Relaxed structures: amorphous SiO2/HfO2 with an oxide layer of 75% Pm and 25% Nb

Each slab has the added oxide between SiO2 below and HfO2 above. Learned potentials melted, quenched and relaxed it. DFT then relaxed only its middle, for up to 12 steps.

A slab (Hf24Nb2O110Pm6Si24), relaxed in r2SCAN:
166
Lattice="10.5 0 0 0 10.5 0 0 0 29" pbc="T T F"
O 4.412 6.795 5.212
O 7.144 5.593 5.313
O 6.762 8.245 5.351
O 9.366 8.758 5.36
O 7.743 0.365 5.546
O 1.712 7.989 5.542
O 1.966 5.513 5.748
Si 6.051 6.814 5.727
O 9.973 4.476 5.794
Si 2.872 6.86 5.933
Si 7.913 9.271 5.941
O 7.751 3.126 6.091
Si 8.308 4.665 6.117
O 5.55 1.588 6.221
Si 0.274 8.526 6.18
Si 7.18 1.645 6.421
Si 0.908 4.649 6.654
O 0.64 10.018 6.671
O 3.124 0.401 6.772
O 1.903 3.441 7.177
Si 4.538 0.977 7.339
O 5.881 6.712 7.339
O 10.245 7.582 7.38
O 8.402 5.485 7.514
O 3.268 7.054 7.51
Si 1.796 0.036 7.642
O 7.734 9.245 7.589
O 4.245 4.676 7.714
O 7.498 1.3 7.999
O 0.429 5.288 8.086
Si 4.544 6.226 8.097
Si 3.195 3.532 8.189
Si 9.655 6.299 8.165
O 5.365 10.351 8.19
O 4.045 2.17 8.297
O 1.057 1.199 8.537
Si 6.973 10.341 8.548
O 2.264 9.379 8.688
O 2.355 3.514 9.573
O 4.877 6.477 9.688
O 9.109 6.471 9.651
Si 1.294 2.233 9.839
O 10.265 2.794 10.018
Si 2.112 8.633 10.068
O 7.207 10.27 10.125
O 1.551 7.093 10.218
O 3.599 8.566 10.708
Si 4.745 7.494 11.011
O 1.102 9.527 10.951
O 7.728 3.107 11.089
O 1.887 1.609 11.193
Si 8.739 6.758 11.195
O 8.563 8.364 11.197
Si 9.252 2.684 11.283
Si 7.32 9.323 11.435
O 5.983 8.42 11.454
Pm 5.94 4.273 11.655
Si 1.164 6.634 11.745
O 9.387 1.168 11.878
O 4.368 2.595 11.891
O 7.571 5.993 11.98
O 10.087 6.528 12.049
O 1.679 5.139 12.072
O 4.482 6.373 12.15
O 9.927 3.619 12.435
Si 1.293 9.39 12.546
O 1.691 7.803 12.764
Nb 3.082 1.739 12.873
O 7.644 10.083 12.865
Si 0.787 4.196 13.054
Si 9.142 0.288 13.192
O 10.319 9.594 13.242
O 2.413 10.342 13.164
O 1.737 2.97 13.597
Si 4.564 6.19 13.844
O 5.392 4.749 13.884
O 4.205 1.513 14.351
O 0.212 4.927 14.378
O 3.044 6.027 14.367
O 5.391 7.417 14.447
O 9.396 0.946 14.63
Pm 8.211 6.28 14.764
O 10.345 7.248 15.199
Nb 1.481 6.302 15.525
Pm 5.572 2.927 15.632
Pm 5.682 9.433 15.614
Pm 0.261 2.74 15.737
O 7.572 4.43 15.842
Pm 0.187 9.541 15.764
O 7.603 8.135 15.881
O 1.538 0.932 16.026
O 6.721 0.984 15.962
O 2.209 8.024 15.959
O 1.889 4.489 16.137
O 9.088 2.616 17.472
O 3.835 2.759 17.47
O 3.858 9.728 17.479
O 9.103 9.838 17.496
O 9.01 6.221 17.554
O 1.19 6.354 17.613
Hf 7.705 0.982 17.803
O 6.502 2.829 17.776
O 3.7 6.199 17.757
O 6.493 6.237 17.761
O 6.505 9.621 17.767
Hf 2.47 0.95 17.865
O 1.255 2.731 17.883
Hf 7.785 4.541 17.907
Hf 7.788 7.914 17.934
O 1.262 9.647 17.861
Hf 2.602 7.99 18.039
Hf 2.575 4.455 18.065
Hf 10.384 6.243 19.199
Hf 5.127 2.71 19.264
Hf 10.3 2.67 19.274
O 9.282 4.448 19.349
Hf 5.159 6.218 19.265
Hf 5.131 9.752 19.255
Hf 10.327 9.773 19.28
O 3.98 0.985 19.372
O 9.185 0.976 19.449
O 9.276 8.003 19.375
O 4.043 4.41 19.511
O 4.046 8.033 19.476
O 1.266 0.947 19.649
O 6.531 0.975 19.595
O 6.561 4.503 19.688
O 1.3 4.591 19.665
O 1.314 7.892 19.693
O 6.559 7.96 19.695
O 0.147 2.728 21.34
O 0.146 6.227 21.34
O 0.146 9.727 21.34
O 5.393 2.729 21.364
O 5.393 6.229 21.362
O 5.392 9.728 21.363
O 2.675 2.721 21.549
O 7.92 2.731 21.547
O 2.674 6.223 21.546
O 7.92 6.228 21.548
O 2.675 9.724 21.549
O 7.918 9.729 21.55
Hf 1.561 0.973 21.828
Hf 6.805 0.979 21.845
Hf 1.561 4.473 21.825
Hf 6.805 4.478 21.846
Hf 1.56 7.974 21.825
Hf 6.805 7.977 21.845
Hf 4.14 2.722 22.947
Hf 9.397 2.728 22.927
Hf 4.139 6.223 22.944
Hf 9.397 6.227 22.927
Hf 4.141 9.722 22.947
Hf 9.396 9.727 22.927
O 0.188 0.977 23.295
O 5.436 0.976 23.319
O 0.191 4.474 23.295
O 5.436 4.476 23.321
O 0.19 7.978 23.294
O 5.436 7.974 23.32
O 2.992 0.972 23.367
O 8.249 0.981 23.362
O 2.993 4.473 23.362
O 8.251 4.479 23.363
O 2.992 7.972 23.363
O 8.251 7.977 23.361

A slab (Hf24Nb2O110Pm6Si24), relaxed in r2SCAN:
166
Lattice="10.5 0 0 0 10.5 0 0 0 29" pbc="T T F"
O 4.008 6.889 5.029
O 0.987 2.714 5.167
O 1.86 5.415 5.155
O 1.375 8.033 5.212
O 0.278 0.039 5.359
O 5.607 4.732 5.399
O 6.736 7.254 5.413
Si 2.464 6.873 5.625
O 9.162 8.438 5.566
O 5.872 1.86 5.75
Si 5.41 6.345 5.723
Si 0.933 4.253 5.788
O 9.908 4.815 5.894
Si 0.179 8.973 5.865
Si 1.073 1.298 6.018
O 6.916 9.828 6.012
O 2.594 0.757 6.239
Si 6.163 3.413 6.216
O 7.766 3.491 6.235
Si 7.649 8.38 6.204
Si 6.219 0.589 6.747
Si 8.824 4.387 7.034
O 2.664 7.051 7.245
O 1.383 4.031 7.317
O 5.21 6.527 7.321
O 4.829 0.07 7.443
O 0.527 1.597 7.548
O 0.377 8.959 7.464
Si 3.307 0.58 7.694
O 5.564 3.476 7.717
O 8.032 5.595 7.714
O 7.77 8.082 7.814
O 7.292 1.156 7.859
Si 3.836 6.4 8.172
O 3.392 2.081 8.317
Si 0.557 3.048 8.296
O 9.531 3.603 8.274
O 3.46 4.846 8.295
Si 4.21 3.451 8.58
O 2.446 10.055 8.657
Si 7.942 6.809 8.761
Si 1.131 9.165 8.852
Si 7.427 1.675 9.445
O 1.196 3.09 9.749
O 4.048 6.92 9.66
O 9.241 7.002 9.704
O 1.29 7.735 9.709
O 7.225 3.215 9.752
O 6.699 6.534 9.785
O 10.384 9.602 9.839
O 8.894 1.294 10.149
O 4.498 3.44 10.184
O 6.347 0.81 10.35
Si 10.305 8.031 10.376
O 5.374 8.88 10.355
Si 5.384 7.278 10.494
Si 6.217 9.959 11.208
Si 1.106 3.344 11.326
O 7.68 9.233 11.312
Pm 6.885 4.454 11.558
Si 9.333 1.575 11.669
Si 4.042 3.012 11.7
O 0.075 4.502 11.751
O 0.448 1.941 11.933
O 3.809 1.421 11.959
O 2.545 3.648 11.961
O 5.46 6.667 11.97
O 9.998 8.139 11.955
O 8.55 2.796 12.373
Si 8.791 9.122 12.468
O 9.355 0.189 12.623
O 5.201 3.586 12.629
O 5.588 10.068 12.698
Nb 9.715 4.398 13.515
O 8.118 5.245 13.488
Nb 4.089 0.533 13.677
O 8.238 8.517 13.816
O 2.295 10.465 13.921
Pm 5.003 7.394 14.123
O 2.653 7.693 14.165
O 0.522 5.517 14.284
Pm 0.282 1.027 14.462
O 4.255 1.942 14.789
O 10.015 3.056 14.768
O 3.995 5.424 14.824
O 4.443 9.593 15.012
Hf 2.125 6.06 15.302
O 8.868 0.197 15.422
Hf 2.552 9.053 15.627
Pm 8.54 8.347 15.938
O 6.492 7.361 15.998
Pm 4.502 3.726 16.21
O 0.923 7.597 16.22
O 1.252 0.039 16.34
O 3.64 7.551 16.575
Si 8.135 0.836 16.693
O 6.815 1.774 16.723
O 2.232 4.487 16.703
O 7.434 9.97 17.39
Hf 5.384 7.486 17.612
O 9.293 1.473 17.691
O 9.933 5.703 17.824
O 4.303 2.074 17.923
O 9.782 9.142 17.919
O 4.974 5.55 17.973
O 4.79 9.483 18.043
O 1.362 2.27 18.226
Hf 0.513 7.446 18.238
Hf 0.717 0.333 18.292
Hf 5.8 0.715 18.251
Hf 0.93 4.266 18.305
O 1.884 8.959 18.456
O 1.907 6.167 18.805
O 7.222 7.69 18.845
O 7.353 3.519 19.07
Pm 8.203 5.561 19.378
Hf 8.439 9.234 19.457
O 7.305 0.552 19.642
Hf 3.162 2.24 19.577
Hf 8.618 2.2 19.567
Hf 3.687 5.503 19.576
Hf 3.463 9.37 19.602
O 2.166 0.47 19.771
O 2.228 4.016 19.796
O 9.937 3.817 19.885
O 4.392 7.471 19.897
O 9.912 0.35 19.986
O 4.658 0.545 20.045
O 9.808 7.567 19.976
O 4.655 3.83 20.11
O 3.459 2.18 21.672
O 8.709 2.183 21.661
O 3.459 5.679 21.673
O 8.713 5.685 21.658
O 3.455 9.187 21.673
O 8.709 9.194 21.658
O 0.741 2.184 21.864
O 5.987 2.181 21.866
O 0.741 5.681 21.86
O 5.987 5.684 21.859
O 0.738 9.185 21.866
O 5.985 9.184 21.86
Hf 10.124 0.436 22.146
Hf 10.126 3.932 22.143
Hf 10.128 7.433 22.142
Hf 4.87 0.433 22.156
Hf 4.873 3.932 22.153
Hf 4.872 7.433 22.153
Hf 7.464 2.182 23.249
Hf 7.463 5.684 23.243
Hf 7.462 9.184 23.245
Hf 2.21 2.181 23.259
Hf 2.209 5.679 23.256
Hf 2.208 9.182 23.259
O 3.506 0.432 23.634
O 8.758 0.436 23.622
O 3.507 3.928 23.629
O 8.757 3.934 23.614
O 3.507 7.431 23.629
O 8.76 7.436 23.611
O 1.063 0.434 23.68
O 6.317 0.431 23.678
O 1.062 3.933 23.68
O 6.318 3.936 23.674
O 1.065 7.43 23.674
O 6.319 7.435 23.673

A slab (Hf24Nb2O110Pm6Si24), relaxed in r2SCAN:
166
Lattice="10.5 0 0 0 10.5 0 0 0 30" pbc="T T F"
O 7.545 0.778 5.453
O 10.329 0.141 5.569
O 1.851 8.677 5.681
O 4.796 1.503 5.797
O 2.276 0.732 5.947
O 2.401 5.958 5.899
O 6.737 3.185 5.965
Si 8.825 0.057 6.182
Si 6.364 1.635 6.21
O 4.416 7.71 6.182
O 8.548 8.969 6.177
Si 2.773 7.508 6.335
Si 1.202 10.078 6.274
O 6.147 5.694 6.377
O 2.776 3.269 6.457
Si 3.366 1.736 6.564
O 0.393 4.509 6.913
Si 2.027 4.667 6.867
Si 6.69 4.343 7.078
O 9.346 6.672 7.118
Si 5.548 6.995 7.139
Si 8.456 7.984 7.442
O 8.212 4.478 7.62
O 8.913 0.657 7.714
Si 9.656 5.201 7.729
O 6.854 7.806 7.651
O 6.475 1.238 7.793
O 2.497 7.604 7.934
O 0.888 9.844 7.865
O 3.584 1.217 8.08
O 5.593 3.934 8.22
O 2.55 5.073 8.355
O 4.798 6.534 8.499
O 9.142 8.653 8.747
Si 7.773 1.135 8.776
Si 3.217 6.475 8.845
Si 0.05 9.358 9.167
O 10.115 5.268 9.276
O 8.325 2.516 9.502
Si 3.643 1.103 9.704
Si 5.301 3.612 9.796
O 0.931 8.267 9.893
O 7.49 0.136 10.034
O 4.921 2.064 10.082
O 3.831 10.103 10.282
O 10.007 10.328 10.347
O 2.261 1.696 10.366
O 2.915 6.74 10.372
O 4.103 4.454 10.518
O 6.629 4.051 10.617
Si 10.434 5.133 10.834
Si 8.088 3.415 10.858
O 0.933 3.888 10.986
Si 1.686 7.517 11.072
Si 8.559 9.89 11.051
O 8.935 4.751 11.332
O 8.129 8.401 11.412
Si 1.617 2.555 11.575
O 0.566 6.424 11.589
Si 3.833 9.393 11.801
O 5.046 8.344 11.955
O 2.372 8.597 12.044
O 8.329 2.489 12.138
Si 3.819 4.404 12.132
O 0.468 1.786 12.429
O 2.881 3.094 12.499
Pm 6.719 7.046 12.465
O 8.794 0.075 12.561
O 5.267 4.372 12.821
O 3.11 5.743 12.773
O 3.867 0.072 12.88
Si 9.419 1.589 12.944
O 7.591 5.318 14.264
Si 3.575 6.22 14.263
O 5.151 6.654 14.429
O 9.212 1.625 14.509
O 7.73 7.944 14.503
Pm 4.118 1.058 14.775
Hf 5.844 4.31 14.752
O 2.755 7.437 14.897
O 5.825 2.454 15.035
O 3.675 4.683 15.044
Pm 8.029 10.27 14.976
O 0.834 4.031 15.19
O 5.801 10.188 15.538
Nb 7.829 6.537 15.726
Pm 4.746 8.388 16.181
Nb 2.157 4.037 16.262
Pm 1.046 8.303 16.327
O 9.79 9.72 16.282
O 2.932 9.947 16.256
O 6.402 5.2 16.5
O 2.744 2.185 16.564
O 9.557 6.465 16.554
O 2.377 5.85 16.862
O 6.869 7.471 17.139
Hf 2.867 0.555 17.985
Pm 9.762 0.591 18.241
O 7.702 2.048 18.218
O 1.241 9.677 18.235
O 0.963 4.352 18.264
O 4.348 7.176 18.282
O 4.662 9.824 18.31
O 4.468 4.637 18.427
Hf 6.137 5.901 18.421
O 7.769 9.92 18.434
O 8.038 4.954 18.515
Hf 9.89 5.803 18.511
O 1.057 7.101 18.525
Hf 6.225 0.765 18.84
O 4.369 1.794 18.767
Hf 2.79 5.91 18.808
O 1.458 1.68 18.927
O 9.381 7.362 19.623
Hf 7.978 3.325 19.823
O 6.339 7.434 19.863
Hf 4.498 8.549 19.909
Hf 1.096 8.623 19.938
O 9.629 2.201 20.004
Hf 0.85 3.214 19.977
Hf 4.645 3.365 19.976
Hf 7.955 8.665 19.955
O 6.326 2.161 20.324
O 6.215 4.693 20.318
O 2.809 7.339 20.288
O 9.838 9.826 20.339
O 2.794 9.895 20.334
O 2.74 4.369 20.352
O 9.865 4.714 20.354
O 6.177 9.955 20.452
O 1.008 8.748 22.049
O 4.517 8.746 22.049
O 8.027 8.748 22.049
O 1.015 3.497 22.057
O 4.516 3.496 22.054
O 8.018 3.498 22.052
O 1.015 0.775 22.244
O 4.516 0.771 22.245
O 8.018 0.775 22.241
O 1.013 6.022 22.245
O 4.514 6.021 22.246
O 8.015 6.024 22.241
Hf 2.762 4.907 22.539
Hf 6.266 4.908 22.536
Hf 9.763 4.905 22.537
Hf 2.763 10.161 22.532
Hf 6.268 10.159 22.531
Hf 9.766 10.156 22.534
Hf 1.015 2.241 23.639
Hf 4.516 2.243 23.636
Hf 8.018 2.241 23.634
Hf 1.012 7.495 23.633
Hf 4.515 7.494 23.633
Hf 8.017 7.494 23.632
O 2.765 3.536 24.012
O 6.267 3.536 24.007
O 9.761 3.534 24.011
O 2.761 8.787 24.001
O 6.268 8.786 24.001
O 9.766 8.785 24.012
O 2.765 1.095 24.06
O 6.267 1.094 24.059
O 9.765 1.091 24.062
O 2.764 6.347 24.061
O 6.266 6.346 24.059
O 9.762 6.342 24.061

A slab (Hf24Nb2O110Pm6Si24), relaxed in r2SCAN:
166
Lattice="10.5 0 0 0 10.5 0 0 0 29" pbc="T T F"
O 6.318 6.711 5.131
O 3.939 5.173 5.154
O 8.316 8.392 5.309
O 1.421 1.264 5.385
O 1.202 4.577 5.449
O 9.181 1.003 5.451
O 3.978 0.631 5.586
O 8.992 4.563 5.647
O 5.67 9.144 5.617
O 0.269 9.429 5.585
O 10.44 6.802 5.657
O 6.534 1.057 5.81
Si 5.37 5.598 5.822
Si 6.825 8.054 5.892
Si 0.126 0.5 5.968
O 6.305 4.277 5.979
Si 2.709 4.539 6.042
Si 9.786 8.22 6.016
Si 10.389 5.257 6.13
Si 5.329 0.082 6.26
Si 2.78 1.459 6.254
O 3.137 3.019 6.339
Si 7.97 1.132 6.532
Si 7.769 4.099 6.637
O 8.038 2.604 7.168
O 4.993 6.322 7.223
O 2.613 5.385 7.426
O 7.034 8.044 7.521
O 0.086 0.824 7.581
O 9.595 8.329 7.631
O 8.042 10.459 7.644
O 2.591 0.856 7.755
O 10.423 5.112 7.764
O 5.168 0.045 7.883
O 7.86 4.992 7.987
Si 8.206 8.943 8.21
Si 3.793 6.082 8.266
Si 1.27 0.757 8.682
O 3.203 7.586 8.665
Si 9.235 4.966 8.856
O 1.401 9.671 9.119
Si 4.94 0.446 9.384
Si 2.721 8.832 9.551
O 9.462 3.595 9.716
O 4.151 5.347 9.669
O 7.993 8.818 9.795
O 1.231 1.724 9.925
O 4.332 1.887 9.869
O 9.319 6.201 9.904
O 3.874 9.887 9.927
O 6.421 0.438 9.994
O 2.356 8.353 11.068
O 8.233 1.789 11.23
Si 9.197 3.096 11.25
Si 4.11 5.255 11.311
O 10.263 8.297 11.325
O 5.664 8.516 11.325
Si 7.239 8.622 11.254
Si 9.474 6.849 11.393
Si 6.976 0.836 11.454
Si 1.269 1.558 11.546
Si 4.289 2.18 11.465
O 4.569 3.736 11.74
O 7.985 7.317 11.914
O 0.947 0.036 11.965
O 0.126 2.625 11.995
O 8.394 4.197 12.039
O 2.764 5.757 12.008
Si 1.08 8.919 11.963
O 2.798 1.866 12.051
O 5.288 6.042 12.095
O 5.596 1.456 12.177
O 7.548 9.996 12.159
O 10.268 5.985 12.453
Pm 4.062 7.92 12.746
Pm 6.683 4.639 13.228
O 1.641 8.382 13.38
Pm 1.326 5.682 13.884
O 7.265 2.403 14.613
O 3.459 6.436 14.645
O 7.894 5.725 14.777
O 3.875 9.037 14.784
O 1.456 0.241 15.202
O 9.084 10.43 15.245
O 0.539 7.255 15.385
O 6.809 9.067 15.372
Hf 7.269 0.689 15.535
O 5.479 4.353 15.476
Hf 1.855 8.833 15.471
O 2.46 4.261 15.786
Pm 8.752 7.627 15.818
O 0.117 2.893 16.127
Nb 4.171 5.476 16.051
Pm 7.845 4.022 16.215
Hf 10.481 0.726 16.318
Hf 5.09 8.984 16.363
O 5.534 0.517 16.64
O 5.242 6.862 16.748
O 0.307 9.328 17.098
O 8.18 1.663 17.181
Nb 1.508 3.496 17.223
O 3.051 8.767 17.185
O 8.812 5.819 17.329
O 2.788 2.039 17.814
O 0.862 5.12 17.896
O 3.567 5.153 17.99
O 8.391 8.656 18.076
O 0.199 1.581 18.348
O 6.746 4.243 18.358
O 5.31 8.948 18.516
Pm 5.219 1.691 18.627
Hf 10.435 8.751 19.003
Hf 8.759 1.62 19.107
Hf 3.221 8.796 19.128
Hf 5.303 5.349 19.221
Hf 8.443 5.485 19.155
O 1.56 7.454 19.188
O 7.019 0.495 19.389
Hf 7.031 8.901 19.446
O 1.554 10 19.391
Hf 2.082 5.511 19.46
O 6.842 6.722 19.531
Hf 1.929 1.491 19.569
O 1.702 3.527 19.578
O 3.84 0.279 19.786
O 9.043 3.543 19.753
O 3.952 6.889 19.843
O 4.476 3.623 19.863
O 9.523 7.038 19.856
O 9.447 10.368 19.867
O 0.364 1.779 21.425
O 5.614 1.78 21.427
O 0.364 5.288 21.423
O 5.614 5.285 21.427
O 0.366 8.786 21.424
O 5.615 8.786 21.426
O 3.087 1.789 21.62
O 8.336 1.79 21.62
O 3.087 5.288 21.621
O 8.335 5.289 21.619
O 3.087 8.788 21.619
O 8.338 8.787 21.62
Hf 4.202 0.038 21.91
Hf 9.453 0.039 21.908
Hf 4.201 3.539 21.913
Hf 9.45 3.54 21.909
Hf 4.202 7.04 21.91
Hf 9.452 7.039 21.907
Hf 1.616 1.786 23.009
Hf 6.867 1.786 23.011
Hf 1.615 5.288 23.009
Hf 6.867 5.288 23.011
Hf 1.616 8.787 23.009
Hf 6.868 8.787 23.01
O 0.323 0.038 23.381
O 2.764 0.038 23.433
O 5.574 0.039 23.382
O 8.015 0.037 23.433
O 0.324 3.54 23.379
O 2.764 3.538 23.437
O 5.574 3.538 23.384
O 8.015 3.539 23.436
O 0.323 7.04 23.381
O 2.764 7.037 23.434
O 5.574 7.042 23.383
O 8.015 7.036 23.435

A slab (Hf24Nb2O110Pm6Si24), relaxed in r2SCAN:
166
Lattice="10.5 0 0 0 10.5 0 0 0 30" pbc="T T F"
O 1.486 5.811 5.4
O 1.448 0.438 5.694
O 2.027 2.975 5.656
O 0.643 8.482 5.757
O 9.312 0.175 6.075
O 3.98 1.221 6.071
Si 1.259 4.335 6.113
O 6.756 0.891 6.237
O 10.128 4.132 6.153
Si 1.515 7.2 6.309
O 5.111 9.277 6.318
Si 0.287 9.986 6.316
Si 2.407 1.551 6.39
O 3.102 7.544 6.523
Si 5.26 0.381 6.642
Si 8.188 0.898 7.049
Si 4.492 8.036 7.201
O 7.865 5.227 7.33
O 8.543 2.497 7.376
Si 9.067 4.085 7.408
O 5.612 6.841 7.397
O 1.867 4.511 7.617
O 0.76 6.857 7.715
O 0.387 9.993 7.939
O 2.063 1.444 8.02
O 5.217 0.581 8.243
Si 6.961 6.324 8.195
O 8.077 10.421 8.394
Si 0.943 5.465 8.536
O 7.754 7.709 8.628
O 10.018 4.666 8.659
O 4.125 8.691 8.658
Si 0.948 0.635 8.94
O 10.244 1.675 9.312
Si 7.742 9.165 9.376
Si 4.861 9.972 9.351
O 6.58 5.465 9.536
O 1.665 5.697 9.947
O 8.147 3.329 10.032
O 6.254 9.45 9.983
O 1.487 0.171 10.363
Si 9.366 2.347 10.508
O 2.147 8.189 10.522
Si 7.258 4.536 10.698
O 8.675 9.192 10.695
O 3.998 10.278 10.681
Si 2.514 9.644 11.036
Si 1.528 6.799 11.141
O 8.634 1.197 11.363
O 10.421 3.155 11.434
O 10.419 6.958 11.359
O 8.239 5.471 11.566
O 6.136 3.853 11.664
Si 8.687 10.212 11.982
Si 9.382 6.261 12.387
O 2.26 6.499 12.502
O 2.595 9.751 12.641
O 10.143 9.966 12.726
Si 0.042 3.507 13.009
O 7.48 10.043 13.051
Si 5.548 4.162 13.165
O 3.936 3.954 13.322
O 10.198 5.11 13.268
O 5.81 5.752 13.345
O 1.629 3.499 13.403
Pm 5.058 10.066 13.38
O 8.808 7.258 13.464
O 4.215 1.571 13.835
O 9.538 2.696 13.92
Nb 1.108 10.163 13.937
Si 2.983 2.668 13.993
O 1.818 1.286 14.26
O 5.887 8.192 14.26
O 6.336 3.371 14.363
Pm 2.202 5.672 14.522
Si 5.531 6.661 14.662
Pm 8.086 8.647 14.961
O 1.849 8.802 14.976
O 4.061 6.535 15.221
Pm 8.379 3.939 15.396
O 10.22 10.168 15.424
O 3.069 3.152 15.6
O 6.624 6.213 15.786
O 4.94 10.347 15.822
Pm 5.136 2.137 16.087
O 0.419 4.688 16.077
O 9.979 7.635 16.366
O 7.961 0.24 16.461
Si 9.54 0.6 16.604
O 9.884 2.148 16.643
O 1.861 6.733 16.743
Hf 1.084 8.822 16.859
O 8.576 5.71 17.035
O 7.014 3.088 17.07
O 6.769 8.62 17.055
O 1.637 0.362 17.178
Pm 1.474 2.828 17.252
Nb 10.455 5.968 17.35
Hf 4.83 9.282 17.476
Hf 6.922 6.648 17.78
O 4.912 7.265 18.028
O 9.876 10.126 17.956
O 2.882 8.849 18.123
O 3.91 1.277 18.341
O 3.945 4.69 18.277
Hf 7.796 9.835 18.407
O 9.602 4.246 18.548
Hf 3.042 6.476 18.48
O 0.653 7.544 18.679
O 1.369 5.077 18.777
Hf 7.744 3.321 18.86
O 8.267 7.877 18.916
O 5.898 10.226 18.948
O 8.261 1.327 18.956
Hf 2.253 0.169 19.123
O 6.644 5.165 19.185
O 1.058 1.937 19.418
O 6.198 2.795 20.041
Hf 4.82 4.496 20.048
Hf 9.907 1.014 20.13
Hf 4.935 1.209 20.131
Hf 9.943 8.161 20.118
Hf 0.069 4.499 20.228
O 0.746 9.853 20.202
O 3.589 6.135 20.468
O 8.707 9.822 20.545
O 3.713 2.839 20.624
O 9.185 2.951 20.649
O 9.588 6.204 20.578
O 3.604 10.215 20.57
O 10.169 1.095 22.25
O 4.922 1.085 22.262
O 4.926 4.588 22.259
O 10.17 4.592 22.253
O 4.926 8.08 22.265
O 10.173 8.089 22.254
O 2.395 1.08 22.446
O 2.395 4.58 22.448
O 7.641 1.095 22.454
O 7.643 4.597 22.459
O 2.399 8.079 22.453
O 7.644 8.092 22.457
Hf 3.511 2.832 22.739
Hf 8.757 2.844 22.738
Hf 3.513 6.328 22.743
Hf 8.759 6.343 22.743
Hf 3.512 9.831 22.744
Hf 8.756 9.844 22.737
Hf 0.922 1.083 23.834
Hf 6.173 1.09 23.847
Hf 0.923 4.58 23.837
Hf 6.172 4.59 23.849
Hf 0.924 8.081 23.838
Hf 6.175 8.087 23.852
O 4.879 2.839 24.216
O 10.129 2.84 24.21
O 4.876 6.332 24.225
O 10.127 6.338 24.216
O 4.875 9.837 24.223
O 10.126 9.844 24.208
O 2.071 2.829 24.261
O 7.322 2.841 24.269
O 2.068 6.327 24.262
O 7.321 6.344 24.275
O 2.067 9.83 24.261
O 7.318 9.841 24.266
